Relaxed point defects in TaNaAgAuO4 (P2/c)

Each is one defect in a periodic cell, named by the atoms that it adds and removes. Nearby atoms may have rearranged, and its site needn't be the most stable one. Unless it was free, the lattice is the bulk crystal's, which may come from another functional.

O in place of one Ta atom (Ag8Au8Na8O33Ta7, charge -4, atomic moments summing to 0.9 μB), loosely relaxed in r2SCAN:
64
Lattice="5.1543 -6.6667 5.2165 5.1543 6.6667 5.2165 -2.8366 0 10.4566" pbc="T T T"
O 0.345 0.443 3.543
Au 2.204 -2.328 3.893
Ag 2.32 0.815 3.874
O 4.193 -2.207 4.244
O 4.203 4.293 4.303
O 4.314 0.674 4.58
O -0.565 -0.709 5.901
O 6.117 2.231 6.204
Ag 1.477 -0.934 6.521
Ta 4.814 0.893 6.516
Na 4.801 4.182 6.529
Na 4.885 -2.436 6.571
Au 1.48 2.23 6.55
O 4.324 -4.629 6.682
O 3.467 2.197 6.827
O 3.273 -3.841 7.226
O 3.542 -0.645 7.203
O -1.257 0.61 8.476
O 5.279 0.66 8.454
O 5.389 4.306 8.762
O 5.39 -2.188 8.866
Ta 4.156 5.832 9.022
Na 4.435 -4.293 9.078
Au 0.696 -2.288 9.106
Ta 4.007 -0.91 9.134
Ag 7.296 0.75 9.086
Na 4.02 2.547 9.114
Au 7.384 -2.341 9.198
Ag 0.745 0.887 9.213
O 2.683 -2.184 9.515
O 9.259 0.429 9.501
O 2.826 4.36 9.609
O 2.823 0.632 9.847
O -1.759 -0.845 10.939
O 4.617 -0.686 11.047
O 4.688 2.183 11.318
O 4.674 -4.488 11.44
Ag 6.639 -0.791 11.73
Au 0.179 2.507 11.682
Au 6.609 2.508 11.746
Na 3.372 4.1 11.736
Ta 3.365 -5.922 11.771
Na 3.355 -2.643 11.753
Ag 0.121 -0.745 11.772
Ta 3.419 0.854 11.769
O 2.066 -4.494 12.08
O 2.101 2.123 12.144
O 2.145 -0.673 12.454
O 8.523 -0.839 12.555
O 3.96 0.649 13.676
O 4.073 -2.127 13.928
O 3.919 4.337 13.866
Ag 6.012 0.818 14.344
Au 6.052 -2.274 14.356
Ta 2.712 -0.926 14.364
Na 2.716 2.537 14.367
Ta 2.6 5.81 14.472
Na 2.372 -4.322 14.628
O 8.024 0.64 15.033
O 3.619 -3.643 16.273
O 3.217 -0.602 16.276
Ag 5.26 -1.186 17
Au 5.265 2.24 16.963
O 7.308 -0.712 17.591

O in place of one Au atom (Ag8Au7Na8O33Ta8, charge -1), loosely relaxed in r2SCAN:
64
Lattice="5.1543 -6.6667 5.2165 5.1543 6.6667 5.2165 -2.8366 0 10.4566" pbc="T T T"
O 0.182 0.643 3.23
Au 2.201 -2.268 3.909
Ag 2.2 0.801 3.952
O 4.175 -2.223 4.228
O 4.162 4.43 4.247
O 4.259 0.655 4.596
O -0.55 -0.661 5.845
Ta 4.897 -5.713 6.513
Na 4.833 -2.565 6.518
Ta 4.823 0.882 6.521
Na 4.808 4.129 6.523
Ag 1.48 -0.858 6.551
Au 1.511 2.268 6.56
O 3.488 2.207 6.847
O 3.476 -4.452 6.895
O 3.544 -0.655 7.186
O 5.334 0.645 8.435
O -1.257 0.636 8.461
O 5.374 -2.207 8.804
O 5.383 4.446 8.818
Na 4.066 -4.125 9.134
Au 7.342 -2.285 9.138
Ta 4.024 -0.88 9.096
Ag 7.365 0.834 9.142
Ta 4.036 5.783 9.097
Au 0.756 -2.246 9.164
Na 4.088 2.546 9.15
Ag 0.706 1.285 9.365
O 2.735 -2.225 9.469
O 2.758 4.412 9.495
O 2.9 0.634 9.846
O 9.391 0.637 9.814
O 4.648 -0.714 11.051
O -1.964 -0.645 11.062
O 4.698 -4.436 11.419
O 4.699 2.262 11.438
O 0.707 1.93 11.586
Na 3.349 -2.57 11.739
Ag 6.679 -0.862 11.743
Ta 3.503 0.807 11.749
Na 3.322 4.112 11.746
Ta 3.42 -5.813 11.776
Ag 0.096 -0.527 11.751
Au 6.675 2.274 11.785
O 2.095 2.115 12.024
O 2.073 -4.471 12.057
O 8.675 -0.691 12.448
O 2.173 -0.646 12.432
O 3.934 0.654 13.707
O 3.973 -2.206 14.026
O 3.943 4.45 14.047
Ta 2.643 -0.882 14.346
Na 2.627 2.545 14.341
Na 2.656 -4.121 14.362
Au 5.942 -2.277 14.365
Ag 5.974 0.827 14.37
Ta 2.618 5.801 14.367
O 8.003 0.638 15.051
O 3.194 -0.646 16.277
O 3.213 -4.411 16.552
O 3.278 2.236 16.631
Ag 5.229 -0.791 16.972
Au 5.257 2.274 16.952
O 7.265 -0.654 17.65

O in place of one Au atom (Ag8Au7Na8O33Ta8, charge -3), relaxed in r2SCAN:
64
Lattice="5.1543 -6.6667 5.2165 5.1543 6.6667 5.2165 -2.8366 0 10.4566" pbc="T T T"
O -0.007 0.712 3.347
Au 2.177 -2.206 3.905
Ag 2.19 1.083 4.081
O 4.357 0.697 4.583
O -0.517 -0.629 5.811
Na 4.648 -2.537 6.437
Na 4.735 4.096 6.444
Ta 5.301 -5.769 6.539
Ag 1.526 -0.755 6.484
Ta 4.868 0.873 6.494
Au 1.543 2.311 6.501
O 3.523 2.207 6.834
O 3.664 -4.54 6.867
O 3.574 -0.602 7.172
O -1.26 0.597 8.394
O 5.438 0.62 8.402
O 5.382 -2.241 8.728
O 5.366 4.457 8.811
Au 7.36 -2.34 8.985
Ta 4.021 5.837 9.026
Na 3.965 -4.119 9.077
Au 0.803 -2.258 9.059
Ta 4.106 -0.852 9.124
Na 4.15 2.553 9.116
Ag 7.483 0.766 9.167
O 2.768 -2.182 9.43
O 2.763 4.396 9.451
O 9.54 0.629 9.808
O 2.971 0.671 9.783
O -2.024 -0.872 10.948
O 4.714 -0.719 11.003
O 4.726 -4.415 11.362
O 4.857 2.145 11.392
Ag 0.136 2.723 11.551
Na 3.448 -2.538 11.708
Ag 0.122 -1.306 11.703
Ag 6.738 -0.874 11.686
Ta 3.395 0.926 11.674
Au 6.862 2.11 11.729
Na 3.521 4.118 11.681
Ta 3.462 -5.817 11.758
O 2.123 -4.422 12.01
O 2.199 2.296 12.019
O 8.749 -0.725 12.368
O 2.228 -0.619 12.364
O -0.824 0.702 12.368
O 3.949 0.674 13.648
O 3.999 4.442 13.928
O 3.98 -2.196 13.972
Na 2.541 -4.094 14.246
Au 5.954 -2.293 14.328
Ta 2.686 -0.83 14.284
Ag 5.957 0.81 14.319
Na 2.723 2.557 14.302
Ta 2.632 5.786 14.281
O 1.339 4.361 14.54
O 1.32 -2.122 14.604
O 7.924 0.593 15.069
O 3.224 -0.655 16.245
O 3.181 -4.152 16.321
O 3.321 2.252 16.628
Ag 5.251 -0.906 16.902
Au 5.303 2.31 16.929
O 7.259 -0.654 17.555

O in place of one Au atom (Ag8Au7Na8O33Ta8, charge -2, atomic moments summing to 0.9 μB), loosely relaxed in r2SCAN:
64
Lattice="5.1543 -6.6667 5.2165 5.1543 6.6667 5.2165 -2.8366 0 10.4566" pbc="T T T"
O 0.063 0.674 3.303
Au 2.179 -2.235 3.9
Ag 2.172 0.869 4.119
O 4.339 0.675 4.582
O -0.518 -0.636 5.803
Na 4.674 -2.523 6.44
Na 4.735 4.109 6.442
Ta 5.227 -5.752 6.528
Ag 1.519 -0.789 6.514
Ta 4.869 0.877 6.497
Au 1.543 2.306 6.517
O 3.662 -4.537 6.84
O 3.526 2.211 6.814
O 3.576 -0.611 7.172
O -1.268 0.618 8.404
O 5.429 0.626 8.399
O 5.392 -2.237 8.733
O 5.367 4.449 8.803
Au 7.365 -2.32 9.015
Ta 4.015 5.81 9.041
Na 4.008 -4.132 9.076
Au 0.814 -2.259 9.074
Ta 4.097 -0.859 9.117
Na 4.132 2.54 9.108
Ag 7.467 0.773 9.159
O 2.78 -2.205 9.434
O 2.756 4.398 9.456
O 9.517 0.634 9.836
O 2.964 0.66 9.78
O -2.004 -0.816 11.003
O 4.707 -0.708 11.011
O 4.735 -4.43 11.349
O 4.843 2.153 11.398
Ag 0.131 2.629 11.428
Na 3.463 -2.548 11.708
Ag 0.123 -1.24 11.708
Ag 6.73 -0.854 11.691
Ta 3.387 0.918 11.668
Au 6.841 2.152 11.728
Na 3.519 4.113 11.702
Ta 3.464 -5.809 11.758
O 2.119 -4.43 11.992
O 2.169 2.288 11.984
O -0.738 0.869 12.331
O 8.74 -0.689 12.375
O 2.218 -0.632 12.363
O 3.941 0.67 13.643
O 3.981 -2.209 13.997
O 4.001 4.453 13.973
Na 2.526 -4.096 14.228
Au 5.946 -2.276 14.347
Ta 2.683 -0.835 14.286
Ag 5.959 0.823 14.319
Na 2.693 2.56 14.295
Ta 2.653 5.801 14.297
O 1.32 -2.14 14.606
O 1.345 4.398 14.564
O 7.949 0.6 15.048
O 3.235 -0.652 16.239
O 3.203 -4.162 16.313
O 3.316 2.256 16.614
Ag 5.253 -0.875 16.924
Au 5.297 2.319 16.913
O 7.268 -0.665 17.575

Na in place of one O atom (Ag8Au8Na9O31Ta8, charge +1), loosely relaxed in r2SCAN:
64
Lattice="5.1543 -6.6667 5.2165 5.1543 6.6667 5.2165 -2.8366 0 10.4566" pbc="T T T"
O 0.226 0.658 3.213
Au 2.265 -2.288 3.82
Ag 2.258 0.809 3.885
O 4.18 4.438 4.269
O 4.296 0.622 4.579
O -0.455 -0.675 5.812
Na 4.786 -2.57 6.412
Ag 1.631 -0.962 6.444
Au 1.564 2.09 6.446
Ta 4.893 -5.778 6.509
Ta 4.874 0.855 6.488
Na 4.778 4.101 6.488
O 3.542 -4.444 6.816
O 3.507 2.132 6.81
O 3.694 -0.715 7.239
O -1.166 0.64 8.432
O 5.361 0.727 8.449
O 5.447 4.458 8.766
Au 0.881 -2.242 8.984
Ag 7.459 0.843 9.047
Na 4.045 -4.178 9.113
Au 6.576 -2.143 9.088
Ag 0.841 0.841 9.136
Na 4.14 2.586 9.106
Ta 4.107 5.782 9.104
Ta 4.144 -0.738 9.163
O 2.915 -2.19 9.371
O 2.848 4.41 9.525
O 2.899 0.661 9.809
O 9.47 0.654 9.803
O -1.927 -0.644 11.068
O 4.664 -0.559 11.089
O 4.735 -4.515 11.325
O 4.757 2.28 11.412
Na 2.184 -2.537 11.466
Ag 6.839 -0.508 11.511
Au 0.137 2.367 11.734
Au 6.734 2.356 11.717
Ta 3.466 -5.891 11.777
Ag 0.066 -0.577 11.794
Ta 3.444 0.968 11.789
Na 3.48 4.143 11.763
Na 4.929 -2.489 12.041
O 2.11 2.28 12.045
O 2.072 -4.603 12.076
O 2.146 -0.56 12.422
O 8.757 -0.635 12.415
O 3.955 0.681 13.672
O 4.047 4.456 14.028
O 4.061 -2.196 14.093
Na 2.754 -4.151 14.33
Ta 2.702 -0.869 14.336
Ag 6.015 0.795 14.338
Na 2.638 2.588 14.364
Ta 2.599 5.708 14.367
Au 6.028 -2.278 14.544
O 1.409 -2.246 14.569
O 8.037 0.598 15.033
O 3.232 -0.672 16.258
O 3.328 -4.4 16.615
O 3.311 2.215 16.604
Au 5.264 2.128 16.939
Ag 5.223 -1.008 17.128
O 7.323 -0.711 17.648

Na in place of one O atom (Ag8Au8Na9O31Ta8, charge +3), loosely relaxed in r2SCAN:
64
Lattice="5.1543 -6.6667 5.2165 5.1543 6.6667 5.2165 -2.8366 0 10.4566" pbc="T T T"
O 0.091 0.739 3.263
Au 2.964 3.582 3.301
Au 2.2 -2.234 3.872
Ag 2.195 0.835 3.935
O 4.315 4.462 4.477
O 4.33 0.683 4.616
O -0.555 -0.646 5.856
Na 4.69 -2.55 6.388
O 6.146 2.189 6.373
Ta 4.784 -5.765 6.547
Ag 1.482 -1.014 6.456
Ta 4.876 0.805 6.492
Au 1.556 2.05 6.607
Na 4.756 4.099 6.624
O 3.456 -4.393 6.749
O 3.511 2.042 6.995
O 3.527 -0.719 7.162
O 5.385 0.295 8.465
O -1.263 0.737 8.511
O 5.394 4.522 8.813
Na 3.555 -4.295 8.994
Ta 3.705 -0.525 9.088
Ag 0.691 0.975 9.148
Ta 4.035 5.81 9.144
Au 0.977 -2.179 9.153
Ag 7.393 0.649 9.152
Na 4.182 2.65 9.168
O 2.76 4.428 9.433
O 3.028 -2.254 9.461
O 9.404 0.634 9.843
O 2.698 0.885 9.796
Na 5.859 -2.558 10.27
O 4.569 -0.565 10.909
O -1.933 -0.573 11.148
O 4.75 -4.421 11.345
O 4.661 2.304 11.423
Au 0.032 2.207 11.597
Na 3.251 -2.542 11.74
Au 6.642 2.405 11.657
Na 3.298 4.163 11.749
Ta 3.442 -5.791 11.791
Ag 0.092 -0.817 11.813
Ta 3.394 0.957 11.842
O 2.104 -4.46 12.048
Ag 6.548 -0.391 11.961
O 2.004 2.215 12.032
O 2.158 -0.599 12.402
O 8.646 -0.578 12.448
O 3.925 0.715 13.69
O 3.986 -2.189 13.971
O 4.153 4.596 14.12
Na 2.563 -4.101 14.327
Au 5.951 -2.286 14.305
Ta 2.658 -0.888 14.33
Ta 2.709 5.833 14.437
Ag 5.883 0.76 14.546
O 1.329 -2.187 14.629
Na 3.016 2.638 14.561
O 7.911 0.574 15.141
O 3.229 -0.722 16.263
O 3.235 -4.383 16.58
Ag 5.277 -0.861 16.998
Au 5.286 2.258 17.067
O 7.31 -0.645 17.747

Na in place of one O atom (Ag8Au8Na9O31Ta8, charge -1), loosely relaxed in r2SCAN:
64
Lattice="5.1543 -6.6667 5.2165 5.1543 6.6667 5.2165 -2.8366 0 10.4566" pbc="T T T"
O 0.256 0.636 3.23
Au 2.273 -2.342 3.871
Ag 2.234 0.702 3.971
O 3.932 4.565 4.36
O 4.249 0.566 4.616
O -0.498 -0.714 5.834
Ta 4.857 -5.767 6.484
Na 4.854 -2.554 6.464
Ta 4.955 0.846 6.546
Au 1.605 2.005 6.527
Na 4.793 4.097 6.497
Ag 1.676 -1.18 6.568
O 3.553 -4.424 6.85
O 3.552 2.115 6.798
O 3.857 -0.743 7.356
O -1.222 0.524 8.447
O 5.453 0.927 8.437
Au 0.781 -2.669 8.68
O 5.454 4.409 8.772
Ag 0.894 0.196 9.028
Na 4.095 -4.287 9.118
Na 4.01 2.569 9.068
Au 6.871 -1.791 9.172
Ta 4.388 -0.764 9.236
Ag 7.462 1.158 9.157
Ta 4.167 5.783 9.153
O 2.825 4.454 9.44
O 3.693 -2.333 9.78
O 2.956 0.572 9.84
O 9.45 0.769 9.826
O -1.967 -0.654 11.037
Na 2.005 -2.445 11.121
O 4.826 -0.373 11.208
O 4.71 2.374 11.313
O 4.802 -4.656 11.444
Au 0.124 2.37 11.708
Au 6.721 2.449 11.696
Na 3.371 4.161 11.748
Ta 3.402 -5.898 11.784
Na 4.738 -2.518 11.824
Ag 0.009 -0.544 11.804
Ag 6.845 -0.465 11.762
Ta 3.473 1.015 11.76
O 2.081 2.297 11.996
O 2.118 -4.482 12.074
O 2.108 -0.575 12.382
O 8.806 -0.618 12.438
O 3.872 0.732 13.665
O 4.055 -2.138 13.988
O 3.622 4.278 14.025
Na 2.84 -4.127 14.322
Ta 2.663 -0.853 14.274
Ag 6.003 1.113 14.289
Na 2.259 2.568 14.329
Au 6.015 -2.168 14.393
Ta 2.52 5.684 14.357
O 1.42 -2.272 14.612
O 8.036 0.592 15.044
O 3.251 -0.655 16.199
O 3.328 2.226 16.518
O 3.324 -4.399 16.636
Au 5.288 2.19 16.902
Ag 5.197 -0.964 17.043
O 7.232 -0.673 17.62

Na in place of one O atom (Ag8Au8Na9O31Ta8, charge +2, atomic moments summing to 0.7 μB), loosely relaxed in r2SCAN:
64
Lattice="5.1543 -6.6667 5.2165 5.1543 6.6667 5.2165 -2.8366 0 10.4566" pbc="T T T"
O 0.221 0.655 3.21
Au 2.268 -2.288 3.804
Ag 2.261 0.799 3.879
O 4.146 4.462 4.256
O 4.305 0.614 4.576
O -0.455 -0.678 5.808
Na 4.754 -2.569 6.382
Ag 1.627 -0.952 6.438
Au 1.558 2.103 6.421
Ta 4.891 -5.771 6.508
Ta 4.87 0.849 6.478
Na 4.766 4.104 6.483
O 3.539 -4.438 6.809
O 3.499 2.122 6.804
O 3.691 -0.718 7.241
O -1.178 0.634 8.43
O 5.393 0.679 8.447
O 5.454 4.458 8.753
Au 0.883 -2.251 8.979
Na 4.003 -4.207 9.106
Ag 7.455 0.822 9.07
Ag 0.829 0.855 9.113
Na 4.174 2.582 9.107
Ta 4.114 5.772 9.105
Au 6.872 -2.064 9.19
Ta 4.096 -0.704 9.17
O 2.931 -2.201 9.38
O 2.856 4.394 9.512
O 2.893 0.666 9.801
O 9.461 0.658 9.802
O -1.928 -0.633 11.059
O 4.703 -0.56 11.064
O 4.734 -4.521 11.304
O 4.758 2.272 11.408
Na 2.128 -2.545 11.46
Ag 6.796 -0.508 11.619
Au 0.132 2.373 11.74
Au 6.734 2.355 11.708
Ta 3.455 -5.893 11.764
Ag 0.065 -0.563 11.801
Ta 3.444 0.975 11.805
Na 3.478 4.141 11.759
Na 4.855 -2.507 12.049
O 2.107 2.274 12.046
O 2.068 -4.606 12.076
O 2.167 -0.568 12.407
O 8.743 -0.625 12.411
O 3.961 0.684 13.672
O 4.044 4.463 14.033
O 4.07 -2.198 14.111
Na 2.751 -4.149 14.329
Ta 2.707 -0.879 14.331
Ag 6.006 0.794 14.357
Na 2.634 2.596 14.371
Ta 2.612 5.723 14.361
Au 6.039 -2.283 14.534
O 1.409 -2.245 14.551
O 8.024 0.581 15.037
O 3.231 -0.685 16.262
O 3.325 -4.383 16.63
O 3.304 2.211 16.621
Au 5.256 2.115 16.959
Ag 5.224 -0.984 17.093
O 7.314 -0.71 17.647

Na in place of one Ta atom (Ag8Au8Na9O32Ta7, charge -4), loosely relaxed in r2SCAN:
64
Lattice="5.1543 -6.6667 5.2165 5.1543 6.6667 5.2165 -2.8366 0 10.4566" pbc="T T T"
O 0.239 0.554 3.49
Ag 2.264 0.901 3.84
Au 2.207 -2.305 3.87
O 4.192 4.36 4.295
O 4.285 0.665 4.593
O -0.544 -0.701 5.891
Na 4.816 -5.706 6.525
Na 4.786 -2.542 6.522
Ag 1.497 -1.072 6.527
Ta 4.813 0.869 6.526
Au 1.493 2.233 6.53
Na 4.804 4.148 6.524
O 3.48 2.197 6.831
O 3.355 -4.073 7.029
O 3.551 -0.637 7.213
O -1.22 0.613 8.452
O 5.318 0.66 8.455
O 5.389 4.353 8.758
O 5.391 -2.19 8.862
Ta 4.138 5.839 9.043
Na 4.14 -4.187 9.085
Au 0.724 -2.275 9.132
Ta 4.037 -0.894 9.138
Na 4.058 2.558 9.134
Au 7.374 -2.304 9.181
Ag 0.768 0.905 9.211
Ag 7.35 0.871 9.159
O 2.715 -2.18 9.531
O 9.373 0.576 9.563
O 2.813 4.381 9.59
O 2.84 0.659 9.83
O -1.81 -0.809 10.966
O 4.618 -0.661 11.052
O 4.682 -4.474 11.422
O 4.683 2.199 11.374
Ag 6.648 -0.72 11.734
Au 0.097 2.43 11.717
Na 3.376 4.116 11.747
Ta 3.392 -5.907 11.755
Na 3.392 -2.599 11.753
Ag 0.112 -0.727 11.761
Ta 3.396 0.901 11.758
Au 6.668 2.429 11.79
O 2.094 -4.473 12.064
O 2.084 2.184 12.119
O 2.144 -0.663 12.44
O 8.573 -0.807 12.523
O 3.925 0.656 13.681
O 3.936 4.376 13.905
O 4.033 -2.172 13.987
Ag 6.005 0.911 14.281
Na 2.63 -4.182 14.425
Au 6.023 -2.274 14.385
Ta 2.693 -0.895 14.355
Na 2.689 2.558 14.365
Ta 2.61 5.835 14.452
O 1.352 -2.196 14.651
O 7.989 0.616 15.057
O 3.202 -0.646 16.284
O 3.41 -4.049 16.485
O 3.294 2.204 16.652
Ag 5.25 -1.059 17
Au 5.281 2.236 16.957
O 7.299 -0.69 17.608

Na in place of one Ta atom (Ag8Au8Na9O32Ta7, charge -3, atomic moments summing to 0.9 μB), loosely relaxed in r2SCAN:
64
Lattice="5.1543 -6.6667 5.2165 5.1543 6.6667 5.2165 -2.8366 0 10.4566" pbc="T T T"
O 0.237 0.564 3.471
Au 2.203 -2.298 3.878
Ag 2.25 0.826 3.91
O 4.197 4.367 4.288
O 4.284 0.661 4.595
O -0.551 -0.689 5.884
Na 4.802 -5.74 6.524
Na 4.793 -2.502 6.525
Ag 1.491 -0.973 6.523
Ta 4.815 0.887 6.525
Au 1.497 2.25 6.541
Na 4.802 4.157 6.525
O 3.482 2.205 6.836
O 3.35 -4.043 7.058
O 3.55 -0.632 7.209
O -1.222 0.627 8.458
O 5.323 0.66 8.453
O 5.387 4.361 8.767
O 5.399 -2.194 8.851
Ta 4.133 5.84 9.045
Na 4.173 -4.185 9.126
Au 0.73 -2.278 9.107
Ta 4.045 -0.895 9.126
Ag 7.366 0.81 9.097
Na 4.06 2.563 9.137
Au 7.382 -2.3 9.173
Ag 0.792 0.844 9.158
O 2.722 -2.188 9.501
O 9.371 0.582 9.582
O 2.806 4.387 9.592
O 2.848 0.656 9.832
O -1.799 -0.794 10.964
O 4.614 -0.664 11.053
O 4.688 -4.466 11.432
O 4.707 2.187 11.398
Ag 6.635 -0.786 11.745
Au 0.095 2.411 11.706
Na 3.374 4.12 11.747
Ta 3.39 -5.888 11.757
Na 3.392 -2.598 11.752
Ag 0.124 -0.787 11.75
Ta 3.396 0.879 11.757
Au 6.669 2.417 11.8
O 2.09 -4.461 12.056
O 2.059 2.171 12.096
O 2.146 -0.663 12.441
O 8.555 -0.791 12.529
O 3.924 0.648 13.678
O 3.94 4.384 13.901
O 4.023 -2.19 14.017
Ag 5.984 0.833 14.33
Na 2.591 -4.183 14.383
Au 6.014 -2.284 14.411
Ta 2.687 -0.898 14.363
Na 2.69 2.562 14.359
Ta 2.615 5.838 14.45
O 1.347 -2.201 14.666
O 7.989 0.629 15.054
O 3.208 -0.64 16.284
O 3.416 -4.032 16.456
O 3.293 2.215 16.646
Au 5.279 2.259 16.946
Ag 5.258 -0.955 16.998
O 7.305 -0.681 17.612

Ag in place of one O atom (Ag9Au8Na8O31Ta8, charge +1), loosely relaxed in r2SCAN:
64
Lattice="5.1543 -6.6667 5.2165 5.1543 6.6667 5.2165 -2.8366 0 10.4566" pbc="T T T"
O 0.041 0.78 3.242
Au 2.194 -2.192 3.896
Ag 2.177 1.137 3.927
O 4.158 -2.193 4.243
O 4.284 0.682 4.623
O -0.516 -0.584 5.792
O 6.152 2.206 6.298
Ta 4.818 -5.759 6.511
Na 4.816 -2.538 6.521
Ag 1.525 -0.811 6.458
Ta 4.837 0.863 6.501
Na 4.83 4.141 6.521
O 3.465 -4.401 6.559
Au 1.557 2.257 6.641
O 3.533 2.188 6.937
O 3.565 -0.659 7.229
O 5.371 0.528 8.481
O -1.232 0.75 8.455
Na 2.816 -4.298 8.687
O 5.392 4.547 8.774
Au 7.602 -2.523 8.915
Au 1.007 -2.073 9.147
Ag 7.418 0.529 9.13
Na 4.175 2.644 9.125
Ta 4.023 5.834 9.08
Ta 3.884 -0.572 9.191
Ag 0.707 1.196 9.226
O 2.762 4.433 9.424
Ag 5.291 -3.253 9.542
O 3.019 -2.269 9.495
O 9.445 0.594 9.791
O 2.755 0.797 9.818
O 4.567 -0.53 11.027
O -1.911 -0.583 11.11
Ag 6.775 -1.427 11.381
O 4.665 2.306 11.352
Au 6.65 2.334 11.441
O 4.722 -4.395 11.46
Na 3.376 4.181 11.736
Ta 3.419 -5.787 11.776
Na 3.36 -2.511 11.777
Ag 0.099 -0.723 11.821
Au 0.102 2.355 11.789
Ta 3.425 0.964 11.859
O 2.1 -4.417 12.029
O 2.08 2.265 12.123
O 2.148 -0.59 12.442
O 8.665 -0.59 12.394
O 3.929 0.702 13.713
O 3.962 -2.189 14.032
O 4.224 4.619 14.032
Na 2.568 -4.102 14.34
Au 5.944 -2.311 14.314
Ta 2.621 -0.876 14.365
Ta 2.753 5.82 14.38
Na 3.022 2.634 14.48
Ag 5.831 0.557 14.607
O 1.662 4.351 14.688
O 7.891 0.573 15.106
O 3.218 -0.662 16.278
O 3.293 -4.407 16.626
Ag 5.264 -0.949 17.028
Au 5.285 2.273 17.022
O 7.335 -0.629 17.677

Ag in place of one O atom (Ag9Au8Na8O31Ta8, charge +3), loosely relaxed in r2SCAN:
64
Lattice="5.1543 -6.6667 5.2165 5.1543 6.6667 5.2165 -2.8366 0 10.4566" pbc="T T T"
O 0.105 0.669 3.222
Au 2.158 -2.226 3.899
Ag 2.189 0.853 3.907
O 4.123 -2.177 4.2
O 4.338 4.4 4.439
O 4.288 0.697 4.621
O -0.592 -0.647 5.855
O 5.996 -4.421 6.072
Na 4.65 -2.552 6.409
O 6.109 2.181 6.421
Ta 4.709 -5.784 6.543
Ag 1.447 -0.94 6.475
Ta 4.808 0.819 6.507
Au 1.498 2.136 6.575
Na 4.776 4.1 6.627
O 3.423 -4.407 6.843
O 3.461 2.109 6.944
O 3.49 -0.692 7.196
O 5.364 0.312 8.471
O -1.298 0.727 8.518
O 5.351 4.498 8.828
Ag 0.705 0.878 9.033
Na 3.928 -4.246 9.131
Au 0.974 -2.234 9.144
Ta 3.741 -0.603 9.138
Ag 7.345 0.499 9.172
Na 4.139 2.628 9.175
Ta 4.006 5.8 9.153
O 3.003 -2.308 9.474
O 2.718 4.44 9.469
O 9.331 0.573 9.849
O 2.69 0.809 9.757
Ag 6.936 -2.277 10.263
O 4.544 -0.528 10.968
O -1.962 -0.599 11.134
O 4.703 -4.48 11.4
Au -0.035 2.14 11.426
O 4.627 2.306 11.465
Ta 3.352 -5.793 11.779
Na 3.42 -2.549 11.751
Ag 0.065 -0.862 11.818
Ta 3.356 0.947 11.836
Au 6.605 2.398 11.757
Na 3.312 4.161 11.766
O 1.938 2.197 11.87
O 2.068 -4.418 12.067
Ag 6.458 -0.389 12.071
O 2.13 -0.606 12.41
O 8.586 -0.612 12.445
Au 0.379 3.494 13.491
O 3.872 0.735 13.696
O 3.951 -2.174 14.012
O 4.148 4.585 14.089
Na 2.507 -4.093 14.32
Ta 2.612 -0.878 14.341
Au 5.911 -2.262 14.351
Ta 2.726 5.826 14.436
Ag 5.875 0.898 14.518
Na 3.112 2.642 14.643
O 7.918 0.636 15.1
O 3.177 -0.695 16.272
Ag 5.243 -0.815 16.955
Au 5.248 2.274 17.106
O 7.275 -0.642 17.742

Ag in place of one O atom (Ag9Au8Na8O31Ta8, charge -1), loosely relaxed in r2SCAN:
64
Lattice="5.1543 -6.6667 5.2165 5.1543 6.6667 5.2165 -2.8366 0 10.4566" pbc="T T T"
O 0.105 0.635 3.178
Au 2.193 -2.181 3.91
Ag 2.348 0.947 3.865
O 4.156 -2.173 4.276
O 4.371 0.689 4.643
O -0.556 -0.582 5.777
O 6.044 -4.414 6.142
O 6.213 2.222 6.296
Ag 1.519 -0.765 6.363
Ta 4.718 -5.758 6.479
Ta 4.89 0.883 6.552
Na 4.881 4.149 6.56
Na 4.787 -2.532 6.693
Au 1.633 2.264 6.67
O 3.407 -4.404 6.766
O 3.611 2.246 6.94
O 3.566 -0.602 7.101
O 5.259 0.545 8.5
O -1.319 0.785 8.48
Au 7.561 -2.504 8.85
O 5.382 4.523 8.799
Na 2.436 -3.965 9.009
Au 1.059 -1.434 9.053
Ta 3.627 -0.651 9.095
Ta 3.999 5.829 9.057
O 3.932 -2.444 9.223
Ag 7.294 0.438 9.2
Na 4.218 2.607 9.183
Ag 0.661 1.359 9.256
Ag 5.523 -3.932 9.386
O 2.754 4.414 9.443
O 9.338 0.618 9.816
O 2.744 0.993 9.901
O 4.431 -0.515 10.954
O -1.915 -0.562 11.1
Ag 6.656 -1.471 11.293
O 4.641 2.328 11.457
O 4.795 -4.49 11.601
Au 6.61 2.305 11.613
Na 3.568 -2.509 11.697
Na 3.342 4.179 11.749
Ta 3.414 -5.797 11.787
Ag 0.116 -0.735 11.752
Ta 3.358 0.965 11.806
Au 0.023 2.364 11.838
O 2.169 -4.32 11.891
O 2.008 2.274 12.207
O 8.621 -0.638 12.381
O 2.125 -0.6 12.492
O 3.94 0.648 13.704
O 4.112 4.551 13.934
O 3.965 -2.244 14.022
Na 2.496 -4.1 14.314
Au 5.942 -2.356 14.32
Ta 2.664 -0.883 14.386
Na 2.923 2.608 14.441
Ta 2.777 5.755 14.408
Ag 5.877 0.502 14.481
O 1.632 4.386 14.842
O 7.92 0.618 15.044
O 3.26 -0.675 16.305
Au 5.347 2.328 16.93
Ag 5.272 -0.88 17.041
O 7.309 -0.605 17.678
